Relaxed surfaces of TeCs2 (Fm-3m)

Miller indices refer to the conventional cell with roughly a = 8.9 Å. A slab's termination, or an adsorbate's site, needn't be the most stable one. Unless it was free, the lattice is the bulk crystal's, which may come from another functional.

A (111) slab (6 Cs and 3 Te atoms), relaxed in r2SCAN+rVV10:
9
Lattice="6.2651 0 0 -3.1325 5.4257 0 0 0 29.1685" pbc="T T F"
Cs 3.133 1.809 8.195
Te 0 0 9.439
Cs 0 3.617 10.758
Cs 0 0 13.293
Te 0 3.617 14.584
Cs 3.133 1.809 15.875
Cs 0 3.617 18.41
Te 3.133 1.809 19.73
Cs 0 0 20.973

A (110) slab (20 Cs and 10 Te atoms), relaxed in r2SCAN+rVV10:
30
Lattice="6.2651 0 0 0 17.7203 0 0 0 32.0427" pbc="T T F"
Cs 3.133 15.584 8.188
Cs 3.133 2.189 8.296
Te 0 0.03 8.447
Cs 0 6.459 11.222
Cs 0 11.252 11.197
Te 3.133 13.314 11.274
Te 3.133 4.409 11.44
Cs 0 2.189 11.505
Cs 0 15.554 11.465
Te 0 8.819 14.219
Cs 3.133 11.043 14.322
Cs 3.133 15.553 14.413
Cs 3.133 6.621 14.523
Te 0 0.039 14.627
Cs 3.133 2.241 14.621
Cs 0 11.05 17.421
Te 3.133 13.251 17.416
Cs 0 6.67 17.52
Cs 0 15.457 17.63
Cs 0 2.247 17.721
Te 3.133 4.471 17.823
Cs 3.133 11.101 20.538
Te 0 8.881 20.603
Cs 3.133 15.457 20.578
Cs 3.133 2.039 20.846
Cs 3.133 6.831 20.821
Te 0 17.696 20.769
Te 3.133 13.26 23.596
Cs 0 11.101 23.746
Cs 0 15.427 23.855

A (331) slab (16 Cs and 8 Te atoms), relaxed in r2SCAN+rVV10:
24
Lattice="6.2651 0 0 3.1325 13.6544 0 0 0 31.6249" pbc="T T F"
Cs 3.133 2.335 8.142
Te 6.265 0.237 8.861
Cs 6.265 11.838 9.163
Cs 6.265 7.11 10.18
Te 3.133 5.103 10.744
Cs 6.265 2.969 11.394
Cs 3.133 12.276 12.277
Te 6.265 10.085 12.626
Cs 3.133 7.975 13.224
Cs 3.133 3.568 14.279
Te 6.265 1.409 14.899
Cs 6.265 12.895 15.352
Cs 6.265 8.665 16.273
Te 3.133 6.496 16.726
Cs 6.265 4.337 17.346
Cs 3.133 13.584 18.401
Te 6.265 11.475 18.999
Cs 3.133 9.284 19.348
Cs 3.133 4.937 20.231
Te 6.265 2.802 20.881
Cs 3.133 0.795 21.445
Cs 6.265 9.721 22.461
Te 3.133 7.668 22.764
Cs 6.265 5.57 23.483

A (211) slab (36 Cs and 18 Te atoms), relaxed in r2SCAN+rVV10 with the first 24 atoms held:
54
Lattice="12.5301 0 0 0 15.3462 0 0 0 32.6571" pbc="T T F"
Cs 0 1.279 13.616
Cs 6.265 1.279 13.616
Te 0 5.115 13.616
Te 6.265 5.115 13.616
Cs 0 8.952 13.616
Cs 6.265 8.952 13.616
Te 3.133 0 15.424
Te 9.398 0 15.424
Cs 3.133 3.837 15.424
Cs 9.398 3.837 15.424
Cs 3.133 11.51 15.424
Cs 9.398 11.51 15.424
Cs 0 6.394 17.233
Cs 6.265 6.394 17.233
Te 0 10.231 17.233
Te 6.265 10.231 17.233
Cs 0 14.067 17.233
Cs 6.265 14.067 17.233
Cs 3.133 1.279 19.041
Cs 9.398 1.279 19.041
Te 3.133 5.115 19.041
Te 9.398 5.115 19.041
Cs 3.133 8.952 19.041
Cs 9.398 8.952 19.041
Cs 9.398 1.074 8.088
Cs 9.416 8.335 8.2
Te 9.397 4.829 8.515
Cs 6.267 3.615 9.969
Cs 12.529 3.617 9.968
Cs 0.098 11.623 10.015
Cs 6.169 11.62 10.012
Te 6.412 15.286 10.11
Te 12.383 15.288 10.11
Te 9.398 10.117 11.562
Cs 3.133 14.255 11.644
Te 3.134 10.254 11.816
Cs 9.398 6.304 11.944
Cs 9.398 13.978 11.896
Cs 3.132 6.539 11.97
Cs 0 3.691 20.687
Cs 6.265 3.926 20.713
Cs 6.265 11.599 20.761
Te -0.001 15.323 20.841
Cs 0 11.322 21.013
Te 6.265 0.113 21.095
Te 3.279 10.289 22.547
Te 9.25 10.291 22.547
Cs 3.035 13.954 22.642
Cs 9.493 13.957 22.645
Cs 3.134 6.614 22.689
Cs 9.396 6.616 22.688
Te 6.266 5.402 24.142
Cs 6.247 1.895 24.457
Cs 6.265 9.157 24.569
